Relaxed structures from a DFT study of the reaction GeH4(g) + H* → GeH3* + H2(g) (exchange with a surface group; the molecule's Ge atom gives one of its own H atoms to the leaving group, and takes the surface's) at a surface Ge atom on H-covered Ge(001)-2×1

They can include metastable forms and reference structures, such as a clean host or a free molecule. Learned potentials proposed many of the starting structures, and made any amorphous part.

A slab (Ge112H48), relaxed in r2SCAN+rVV10 with the first 64 atoms held:
160
Lattice="16.001 0 0 0 16.001 0 0 0 30" pbc="T T F"
H 2 0.829 6
H 6 0.829 6
H 10.001 0.829 6
H 14.001 0.829 6
H 2 3.171 6
H 6 3.171 6
H 10.001 3.171 6
H 14.001 3.171 6
H 2 4.829 6
H 6 4.829 6
H 10.001 4.829 6
H 14.001 4.829 6
H 2 7.171 6
H 6 7.171 6
H 10.001 7.171 6
H 14.001 7.171 6
H 2 8.83 6
H 6 8.83 6
H 10.001 8.83 6
H 14.001 8.83 6
H 2 11.172 6
H 6 11.172 6
H 10.001 11.172 6
H 14.001 11.172 6
H 2 12.83 6
H 6 12.83 6
H 10.001 12.83 6
H 14.001 12.83 6
H 2 15.172 6
H 6 15.172 6
H 10.001 15.172 6
H 14.001 15.172 6
Ge 2 2 7
Ge 6 2 7
Ge 10.001 2 7
Ge 14.001 2 7
Ge 2 6 7
Ge 6 6 7
Ge 10.001 6 7
Ge 14.001 6 7
Ge 2 10.001 7
Ge 6 10.001 7
Ge 10.001 10.001 7
Ge 14.001 10.001 7
Ge 2 14.001 7
Ge 6 14.001 7
Ge 10.001 14.001 7
Ge 14.001 14.001 7
Ge 0 2 8.414
Ge 4 2 8.414
Ge 8.001 2 8.414
Ge 12.001 2 8.414
Ge 0 6 8.414
Ge 4 6 8.414
Ge 8.001 6 8.414
Ge 12.001 6 8.414
Ge 0 10.001 8.414
Ge 4 10.001 8.414
Ge 8.001 10.001 8.414
Ge 12.001 10.001 8.414
Ge 0 14.001 8.414
Ge 4 14.001 8.414
Ge 8.001 14.001 8.414
Ge 12.001 14.001 8.414
Ge 4.032 0 9.822
Ge 7.969 0 9.822
Ge 12.032 0 9.822
Ge 15.97 0 9.822
Ge 4.031 4 9.822
Ge 7.969 4 9.822
Ge 12.032 4 9.822
Ge 15.969 4 9.822
Ge 4.031 8 9.822
Ge 7.969 8.001 9.822
Ge 12.032 8 9.822
Ge 15.97 8.001 9.822
Ge 4.031 12.001 9.822
Ge 7.969 12.001 9.822
Ge 12.032 12.001 9.822
Ge 15.969 12.001 9.822
Ge 2 0 11.149
Ge 10 0 11.149
Ge 2 4 11.149
Ge 10 4 11.149
Ge 2 8 11.149
Ge 10 8.001 11.149
Ge 2 12.001 11.149
Ge 10 12.001 11.149
Ge 6 0 11.32
Ge 14.001 0 11.32
Ge 6 4 11.32
Ge 14.001 4 11.32
Ge 6 8.001 11.32
Ge 14.001 8 11.32
Ge 6 12.001 11.32
Ge 14.001 12.001 11.32
Ge 2 2 12.512
Ge 10 2 12.512
Ge 2 6 12.512
Ge 10 6 12.512
Ge 2 10.001 12.512
Ge 10 10.001 12.512
Ge 2 14.001 12.512
Ge 10 14.001 12.512
Ge 6 2 12.782
Ge 14.001 2 12.782
Ge 6 6 12.782
Ge 14 6 12.782
Ge 6 10.001 12.782
Ge 14.001 10.001 12.782
Ge 6 14.001 12.782
Ge 14 14.001 12.782
Ge 0.118 2 14.071
Ge 3.882 2 14.072
Ge 8.118 2.001 14.072
Ge 11.882 2 14.072
Ge 0.118 6 14.072
Ge 3.882 6 14.071
Ge 8.118 6.001 14.071
Ge 11.882 6 14.072
Ge 0.118 10.001 14.071
Ge 3.882 10 14.072
Ge 8.118 10.001 14.072
Ge 11.882 10.001 14.072
Ge 0.118 14.001 14.071
Ge 3.882 14 14.072
Ge 8.118 14.001 14.072
Ge 11.882 14.001 14.072
Ge 0.752 0 15.332
Ge 3.247 0 15.332
Ge 8.753 0 15.332
Ge 11.248 0 15.333
Ge 0.752 4 15.332
Ge 3.247 4 15.332
Ge 8.753 4.001 15.332
Ge 11.248 4 15.332
Ge 0.752 8 15.332
Ge 3.247 8 15.332
Ge 8.752 8.001 15.332
Ge 11.248 8.001 15.333
Ge 0.752 12.001 15.332
Ge 3.248 12 15.333
Ge 8.753 12.001 15.332
Ge 11.248 12.001 15.333
H 0.216 -0.001 16.774
H 3.783 0.001 16.775
H 8.217 -0.001 16.775
H 11.784 0 16.775
H 0.216 3.999 16.774
H 3.783 4.001 16.775
H 8.218 4 16.775
H 11.784 4.001 16.775
H 0.216 8 16.774
H 3.783 8.001 16.775
H 8.217 8 16.775
H 11.783 8.001 16.775
H 0.216 12 16.774
H 3.783 12.001 16.775
H 8.217 12 16.774
H 11.784 12.001 16.775

A slab (Ge113H52), relaxed in r2SCAN+rVV10 with the first 64 atoms held:
165
Lattice="16.001 0 0 0 16.001 0 0 0 30" pbc="T T F"
H 2 0.829 6
H 6 0.829 6
H 10.001 0.829 6
H 14.001 0.829 6
H 2 3.171 6
H 6 3.171 6
H 10.001 3.171 6
H 14.001 3.171 6
H 2 4.829 6
H 6 4.829 6
H 10.001 4.829 6
H 14.001 4.829 6
H 2 7.171 6
H 6 7.171 6
H 10.001 7.171 6
H 14.001 7.171 6
H 2 8.83 6
H 6 8.83 6
H 10.001 8.83 6
H 14.001 8.83 6
H 2 11.172 6
H 6 11.172 6
H 10.001 11.172 6
H 14.001 11.172 6
H 2 12.83 6
H 6 12.83 6
H 10.001 12.83 6
H 14.001 12.83 6
H 2 15.172 6
H 6 15.172 6
H 10.001 15.172 6
H 14.001 15.172 6
Ge 2 2 7
Ge 6 2 7
Ge 10.001 2 7
Ge 14.001 2 7
Ge 2 6 7
Ge 6 6 7
Ge 10.001 6 7
Ge 14.001 6 7
Ge 2 10.001 7
Ge 6 10.001 7
Ge 10.001 10.001 7
Ge 14.001 10.001 7
Ge 2 14.001 7
Ge 6 14.001 7
Ge 10.001 14.001 7
Ge 14.001 14.001 7
Ge 0 2 8.414
Ge 4 2 8.414
Ge 8.001 2 8.414
Ge 12.001 2 8.414
Ge 0 6 8.414
Ge 4 6 8.414
Ge 8.001 6 8.414
Ge 12.001 6 8.414
Ge 0 10.001 8.414
Ge 4 10.001 8.414
Ge 8.001 10.001 8.414
Ge 12.001 10.001 8.414
Ge 0 14.001 8.414
Ge 4 14.001 8.414
Ge 8.001 14.001 8.414
Ge 12.001 14.001 8.414
Ge 4.032 0 9.823
Ge 7.968 0 9.823
Ge 12.032 0 9.821
Ge 15.97 0.001 9.821
Ge 4.031 4 9.822
Ge 7.969 4 9.822
Ge 12.032 4 9.822
Ge 15.969 4 9.822
Ge 4.032 8.001 9.823
Ge 7.968 8.001 9.823
Ge 12.031 8 9.822
Ge 15.97 8 9.822
Ge 4.032 12 9.823
Ge 7.968 12.001 9.823
Ge 12.031 12 9.822
Ge 15.97 12.001 9.822
Ge 2 0 11.149
Ge 10.001 0.001 11.148
Ge 2 4 11.148
Ge 10.001 4 11.148
Ge 2 8.001 11.149
Ge 10 8.001 11.15
Ge 2 12 11.15
Ge 10 12 11.15
Ge 6 -0.001 11.322
Ge 14.001 0.002 11.317
Ge 6 4 11.321
Ge 14.001 4 11.319
Ge 6 8.003 11.324
Ge 14.001 7.999 11.317
Ge 6 11.999 11.323
Ge 14.001 12 11.318
Ge 2 2 12.512
Ge 10 2 12.512
Ge 1.999 6 12.511
Ge 10.002 6 12.51
Ge 2.001 10 12.515
Ge 9.998 10 12.516
Ge 2 14.001 12.512
Ge 10.002 14.002 12.51
Ge 6 2 12.784
Ge 14.001 2 12.781
Ge 6 6.001 12.783
Ge 14.001 6 12.78
Ge 6 10.002 12.793
Ge 14 9.998 12.778
Ge 6 13.999 12.785
Ge 14.001 14.003 12.776
Ge 0.117 2 14.071
Ge 3.881 1.999 14.073
Ge 8.119 2.001 14.073
Ge 11.883 2 14.071
Ge 0.116 5.999 14.07
Ge 3.88 6 14.071
Ge 8.12 6 14.069
Ge 11.884 5.999 14.07
Ge 0.114 9.998 14.068
Ge 3.88 10 14.082
Ge 8.12 10.001 14.084
Ge 11.886 9.999 14.068
Ge 0.114 14.004 14.067
Ge 3.88 14 14.074
Ge 8.121 14.003 14.071
Ge 11.886 14.004 14.066
Ge 0.75 0 15.332
Ge 3.245 0 15.334
Ge 8.755 0.001 15.333
Ge 11.25 0 15.332
Ge 0.751 4 15.332
Ge 3.246 4 15.333
Ge 8.754 4.001 15.332
Ge 11.249 4 15.332
Ge 0.748 7.999 15.331
Ge 3.242 7.997 15.335
Ge 8.758 7.995 15.334
Ge 11.252 7.999 15.331
Ge 0.738 12.002 15.326
Ge 3.23 12.003 15.332
Ge 8.77 12.007 15.33
Ge 11.262 12.003 15.326
H 6.004 10.131 16.588
H 3.78 0 16.777
H 11.788 -0.001 16.773
H 0.215 4 16.774
H 3.781 4.002 16.775
H 8.218 4.002 16.774
H 11.785 4.001 16.774
H 0.21 7.999 16.772
H 3.773 7.987 16.778
H 8.227 7.978 16.777
H 11.789 7.999 16.773
H 0.204 12.002 16.768
H 3.74 12.015 16.783
H 8.257 12.026 16.78
H 11.795 12.004 16.769
H 0.212 15.999 16.773
H 8.22 15.999 16.775
Ge 6.067 10.381 18.091
H 5.953 11.873 18.359
H 7.393 9.867 18.629
H 4.916 9.651 18.767

A slab (Ge113H52), relaxed in r2SCAN+rVV10 with the first 64 atoms held:
165
Lattice="16.001 0 0 0 16.001 0 0 0 30" pbc="T T F"
H 2 0.829 6
H 6 0.829 6
H 10.001 0.829 6
H 14.001 0.829 6
H 2 3.171 6
H 6 3.171 6
H 10.001 3.171 6
H 14.001 3.171 6
H 2 4.829 6
H 6 4.829 6
H 10.001 4.829 6
H 14.001 4.829 6
H 2 7.171 6
H 6 7.171 6
H 10.001 7.171 6
H 14.001 7.171 6
H 2 8.83 6
H 6 8.83 6
H 10.001 8.83 6
H 14.001 8.83 6
H 2 11.172 6
H 6 11.172 6
H 10.001 11.172 6
H 14.001 11.172 6
H 2 12.83 6
H 6 12.83 6
H 10.001 12.83 6
H 14.001 12.83 6
H 2 15.172 6
H 6 15.172 6
H 10.001 15.172 6
H 14.001 15.172 6
Ge 2 2 7
Ge 6 2 7
Ge 10.001 2 7
Ge 14.001 2 7
Ge 2 6 7
Ge 6 6 7
Ge 10.001 6 7
Ge 14.001 6 7
Ge 2 10.001 7
Ge 6 10.001 7
Ge 10.001 10.001 7
Ge 14.001 10.001 7
Ge 2 14.001 7
Ge 6 14.001 7
Ge 10.001 14.001 7
Ge 14.001 14.001 7
Ge 0 2 8.414
Ge 4 2 8.414
Ge 8.001 2 8.414
Ge 12.001 2 8.414
Ge 0 6 8.414
Ge 4 6 8.414
Ge 8.001 6 8.414
Ge 12.001 6 8.414
Ge 0 10.001 8.414
Ge 4 10.001 8.414
Ge 8.001 10.001 8.414
Ge 12.001 10.001 8.414
Ge 0 14.001 8.414
Ge 4 14.001 8.414
Ge 8.001 14.001 8.414
Ge 12.001 14.001 8.414
Ge 4.033 0 9.822
Ge 7.969 0 9.822
Ge 12.033 0 9.821
Ge 15.97 0.001 9.821
Ge 4.033 4 9.822
Ge 7.968 4 9.822
Ge 12.032 4 9.821
Ge 15.971 4 9.821
Ge 4.033 8.001 9.823
Ge 7.968 8.001 9.823
Ge 12.032 8.001 9.822
Ge 15.971 8.001 9.822
Ge 4.033 12 9.822
Ge 7.968 12.001 9.823
Ge 12.031 12.001 9.821
Ge 15.971 12.001 9.82
Ge 2.001 0.002 11.146
Ge 10.001 0 11.146
Ge 2.001 4.001 11.148
Ge 10.001 4 11.147
Ge 2.001 8.001 11.149
Ge 10 8.002 11.148
Ge 2.001 12.001 11.146
Ge 10 12.001 11.147
Ge 6.001 0 11.32
Ge 14.002 0.001 11.317
Ge 6.001 4.001 11.322
Ge 14.002 3.998 11.315
Ge 6.001 8.002 11.323
Ge 14.002 8.001 11.317
Ge 6.001 11.997 11.324
Ge 14.001 12.003 11.315
Ge 2.001 2.001 12.51
Ge 10.002 2 12.509
Ge 2.002 6.001 12.511
Ge 10.002 6 12.51
Ge 2.003 10.002 12.512
Ge 9.998 10.002 12.512
Ge 2.001 14.002 12.506
Ge 10.003 14.002 12.508
Ge 6.002 2 12.782
Ge 14.003 2 12.78
Ge 6.002 6.002 12.785
Ge 14.003 5.997 12.774
Ge 6.001 9.998 12.794
Ge 14.001 10.004 12.773
Ge 6.002 14 12.782
Ge 14.002 14.002 12.777
Ge 0.119 2.001 14.07
Ge 3.883 2.001 14.07
Ge 8.122 2 14.07
Ge 11.885 2 14.068
Ge 0.115 5.998 14.066
Ge 3.882 6.001 14.074
Ge 8.123 6.001 14.073
Ge 11.89 5.997 14.064
Ge 0.114 10.005 14.063
Ge 3.88 10.001 14.081
Ge 8.122 10 14.083
Ge 11.888 10.004 14.061
Ge 0.118 14.003 14.064
Ge 3.881 14.002 14.067
Ge 8.122 14.001 14.069
Ge 11.886 14.002 14.066
Ge 0.754 -0.001 15.328
Ge 3.247 0.001 15.328
Ge 8.757 0 15.33
Ge 11.252 0 15.329
Ge 0.753 4.001 15.331
Ge 3.247 4 15.332
Ge 8.759 3.999 15.33
Ge 11.252 4 15.328
Ge 0.735 8.002 15.322
Ge 3.227 7.999 15.33
Ge 8.779 7.997 15.33
Ge 11.269 8.001 15.321
Ge 0.748 12.004 15.324
Ge 3.24 12.007 15.331
Ge 8.763 12.005 15.334
Ge 11.256 12.001 15.326
H 5.999 9.802 16.538
H 3.782 -0.002 16.77
H 8.221 -0.001 16.773
H 11.79 -0.001 16.77
H 0.219 4.001 16.774
H 3.78 3.999 16.775
H 8.228 3.997 16.774
H 11.787 4.001 16.771
H 0.2 8.002 16.765
H 3.731 7.987 16.783
H 8.278 7.98 16.784
H 11.803 8.005 16.764
H 0.213 12.004 16.766
H 3.762 12.024 16.777
H 8.239 12.02 16.78
H 11.795 12 16.767
H 0.219 15.995 16.771
Ge 6.002 9.51 18.034
H 6 8.005 18.251
H 4.756 10.116 18.662
H 7.248 10.115 18.663

A slab (Ge113H52), relaxed in r2SCAN+rVV10 with the first 64 atoms held:
165
Lattice="16.001 0 0 0 16.001 0 0 0 30" pbc="T T F"
H 2 0.829 6
H 6 0.829 6
H 10.001 0.829 6
H 14.001 0.829 6
H 2 3.171 6
H 6 3.171 6
H 10.001 3.171 6
H 14.001 3.171 6
H 2 4.829 6
H 6 4.829 6
H 10.001 4.829 6
H 14.001 4.829 6
H 2 7.171 6
H 6 7.171 6
H 10.001 7.171 6
H 14.001 7.171 6
H 2 8.83 6
H 6 8.83 6
H 10.001 8.83 6
H 14.001 8.83 6
H 2 11.172 6
H 6 11.172 6
H 10.001 11.172 6
H 14.001 11.172 6
H 2 12.83 6
H 6 12.83 6
H 10.001 12.83 6
H 14.001 12.83 6
H 2 15.172 6
H 6 15.172 6
H 10.001 15.172 6
H 14.001 15.172 6
Ge 2 2 7
Ge 6 2 7
Ge 10.001 2 7
Ge 14.001 2 7
Ge 2 6 7
Ge 6 6 7
Ge 10.001 6 7
Ge 14.001 6 7
Ge 2 10.001 7
Ge 6 10.001 7
Ge 10.001 10.001 7
Ge 14.001 10.001 7
Ge 2 14.001 7
Ge 6 14.001 7
Ge 10.001 14.001 7
Ge 14.001 14.001 7
Ge 0 2 8.414
Ge 4 2 8.414
Ge 8.001 2 8.414
Ge 12.001 2 8.414
Ge 0 6 8.414
Ge 4 6 8.414
Ge 8.001 6 8.414
Ge 12.001 6 8.414
Ge 0 10.001 8.414
Ge 4 10.001 8.414
Ge 8.001 10.001 8.414
Ge 12.001 10.001 8.414
Ge 0 14.001 8.414
Ge 4 14.001 8.414
Ge 8.001 14.001 8.414
Ge 12.001 14.001 8.414
Ge 4.032 0 9.823
Ge 7.969 0 9.823
Ge 12.031 0 9.823
Ge 15.969 0 9.823
Ge 4.031 4 9.822
Ge 7.969 4 9.822
Ge 12.032 4 9.822
Ge 15.969 4 9.822
Ge 4.031 8 9.822
Ge 7.969 8.001 9.822
Ge 12.032 8 9.822
Ge 15.97 8.001 9.822
Ge 4.031 12.001 9.822
Ge 7.969 12.001 9.822
Ge 12.032 12.001 9.822
Ge 15.97 12.001 9.822
Ge 2 0 11.149
Ge 2 4 11.149
Ge 10 3.999 11.148
Ge 2 8 11.149
Ge 10 8.001 11.148
Ge 2 12.001 11.149
Ge 10.001 12.002 11.148
Ge 10 0 11.151
Ge 6.001 0 11.321
Ge 14 0 11.321
Ge 6 4 11.32
Ge 14.001 4 11.32
Ge 6 8.001 11.32
Ge 14.001 8 11.32
Ge 6 12.001 11.32
Ge 14.001 12.001 11.32
Ge 2 2 12.512
Ge 10 2.001 12.514
Ge 2 6 12.512
Ge 10 5.999 12.509
Ge 2 10.001 12.513
Ge 10.001 10.002 12.509
Ge 2 14.001 12.512
Ge 10 14 12.514
Ge 6.001 2 12.783
Ge 14 2 12.783
Ge 6 6 12.782
Ge 14.001 6 12.782
Ge 6 10.001 12.782
Ge 14.001 10.001 12.782
Ge 6.001 14 12.783
Ge 14 14 12.783
Ge 0.118 2 14.072
Ge 3.882 2 14.072
Ge 8.118 2.002 14.074
Ge 11.882 2.001 14.074
Ge 0.118 6 14.072
Ge 3.882 6 14.072
Ge 8.119 6 14.068
Ge 11.881 6 14.069
Ge 0.118 10.001 14.072
Ge 3.882 10 14.072
Ge 8.119 10.002 14.068
Ge 11.881 10.001 14.07
Ge 0.118 14.001 14.072
Ge 3.882 14 14.072
Ge 8.118 14 14.074
Ge 11.882 13.999 14.074
Ge 0.752 0 15.333
Ge 3.248 0 15.333
Ge 8.753 0 15.334
Ge 11.248 0 15.334
Ge 0.752 4 15.333
Ge 3.248 4 15.333
Ge 8.753 4.003 15.335
Ge 11.248 4.002 15.335
Ge 0.752 8 15.333
Ge 3.248 8 15.333
Ge 8.752 8.001 15.327
Ge 11.25 8 15.33
Ge 0.752 12.001 15.333
Ge 3.248 12.001 15.333
Ge 8.753 11.999 15.335
Ge 11.248 11.999 15.335
H 0.217 -0.001 16.775
H 3.783 0 16.775
H 8.217 0 16.776
H 11.783 0 16.776
H 0.217 4 16.775
H 3.783 4.001 16.775
H 8.216 4.005 16.777
H 11.784 4.005 16.777
H 0.215 8 16.774
H 3.784 8.001 16.775
H 8.184 8.001 16.757
H 11.81 7.999 16.762
H 0.216 12 16.775
H 3.783 12.001 16.775
H 8.215 11.995 16.777
H 11.785 11.997 16.777
H 9.994 6.808 18.634
H 10.047 9.288 18.589
Ge 9.689 8.069 19.428
H 8.208 8.109 19.771
H 10.509 8.075 20.709

A slab (Ge113H50), relaxed in r2SCAN+rVV10 with the first 64 atoms held:
163
Lattice="16.001 0 0 0 16.001 0 0 0 30" pbc="T T F"
H 2 0.829 6
H 6 0.829 6
H 10.001 0.829 6
H 14.001 0.829 6
H 2 3.171 6
H 6 3.171 6
H 10.001 3.171 6
H 14.001 3.171 6
H 2 4.829 6
H 6 4.829 6
H 10.001 4.829 6
H 14.001 4.829 6
H 2 7.171 6
H 6 7.171 6
H 10.001 7.171 6
H 14.001 7.171 6
H 2 8.83 6
H 6 8.83 6
H 10.001 8.83 6
H 14.001 8.83 6
H 2 11.172 6
H 6 11.172 6
H 10.001 11.172 6
H 14.001 11.172 6
H 2 12.83 6
H 6 12.83 6
H 10.001 12.83 6
H 14.001 12.83 6
H 2 15.172 6
H 6 15.172 6
H 10.001 15.172 6
H 14.001 15.172 6
Ge 2 2 7
Ge 6 2 7
Ge 10.001 2 7
Ge 14.001 2 7
Ge 2 6 7
Ge 6 6 7
Ge 10.001 6 7
Ge 14.001 6 7
Ge 2 10.001 7
Ge 6 10.001 7
Ge 10.001 10.001 7
Ge 14.001 10.001 7
Ge 2 14.001 7
Ge 6 14.001 7
Ge 10.001 14.001 7
Ge 14.001 14.001 7
Ge 0 2 8.414
Ge 4 2 8.414
Ge 8.001 2 8.414
Ge 12.001 2 8.414
Ge 0 6 8.414
Ge 4 6 8.414
Ge 8.001 6 8.414
Ge 12.001 6 8.414
Ge 0 10.001 8.414
Ge 4 10.001 8.414
Ge 8.001 10.001 8.414
Ge 12.001 10.001 8.414
Ge 0 14.001 8.414
Ge 4 14.001 8.414
Ge 8.001 14.001 8.414
Ge 12.001 14.001 8.414
Ge 4.031 0 9.822
Ge 7.969 0 9.822
Ge 12.032 0 9.822
Ge 15.969 0 9.823
Ge 4.031 4 9.822
Ge 7.969 4.001 9.822
Ge 12.033 3.999 9.821
Ge 15.97 4 9.822
Ge 4.031 8.001 9.822
Ge 7.969 8.001 9.822
Ge 12.032 8 9.822
Ge 15.97 8 9.823
Ge 4.031 12.001 9.822
Ge 7.969 12.001 9.822
Ge 12.032 12.001 9.822
Ge 15.97 12.001 9.822
Ge 2 0 11.149
Ge 10 0 11.149
Ge 2 4.001 11.149
Ge 10.002 3.998 11.146
Ge 2 8.001 11.149
Ge 10.001 8.001 11.148
Ge 2 12.001 11.149
Ge 10.001 12.001 11.148
Ge 6 0 11.32
Ge 14 0 11.321
Ge 6 4.001 11.32
Ge 14.001 4 11.32
Ge 5.999 8.001 11.319
Ge 14.001 8 11.32
Ge 6 12.001 11.32
Ge 14.001 12.001 11.32
Ge 2 2 12.512
Ge 10 2 12.512
Ge 2.001 6.001 12.513
Ge 10.005 5.999 12.508
Ge 2 10.001 12.513
Ge 10.001 10.001 12.511
Ge 2 14.001 12.512
Ge 10 14.001 12.512
Ge 6 2 12.782
Ge 14 2.001 12.783
Ge 6 6.002 12.782
Ge 14 6 12.782
Ge 5.999 10 12.782
Ge 14 10.001 12.782
Ge 6 14.001 12.782
Ge 14 14 12.783
Ge 0.118 2.001 14.072
Ge 3.882 2 14.071
Ge 8.117 2.001 14.071
Ge 11.881 2.001 14.073
Ge 0.118 6 14.071
Ge 3.883 6.001 14.074
Ge 8.122 6.005 14.062
Ge 11.882 5.999 14.072
Ge 0.117 10.002 14.071
Ge 3.882 10.001 14.073
Ge 8.118 9.997 14.069
Ge 11.882 10.002 14.072
Ge 0.117 14.001 14.072
Ge 3.882 14.001 14.071
Ge 8.118 14.001 14.071
Ge 11.881 14.001 14.073
Ge 0.752 0 15.332
Ge 3.247 0 15.332
Ge 8.751 0.001 15.332
Ge 11.246 0 15.333
Ge 0.753 4.001 15.333
Ge 3.248 4 15.333
Ge 8.749 4.004 15.329
Ge 11.244 4.001 15.334
Ge 0.75 8.001 15.331
Ge 3.244 8.001 15.334
Ge 8.743 7.998 15.348
Ge 11.243 8.001 15.328
Ge 0.752 12.001 15.332
Ge 3.248 12.001 15.333
Ge 8.75 11.999 15.331
Ge 11.246 12.001 15.334
H 0.216 0 16.774
H 3.783 0 16.774
H 8.215 0 16.774
H 11.782 0.001 16.775
H 0.217 4.001 16.775
H 3.784 4.001 16.776
H 8.21 4.003 16.77
H 11.778 4.003 16.777
H 0.213 8 16.773
H 3.772 8.003 16.778
H 11.774 8.001 16.773
H 0.216 12 16.775
H 3.783 12.002 16.776
H 8.214 12.004 16.773
H 11.78 12 16.777
H 6.394 7.659 17.588
Ge 7.895 7.938 17.609
H 8.141 9.271 18.311
H 8.59 6.831 18.396
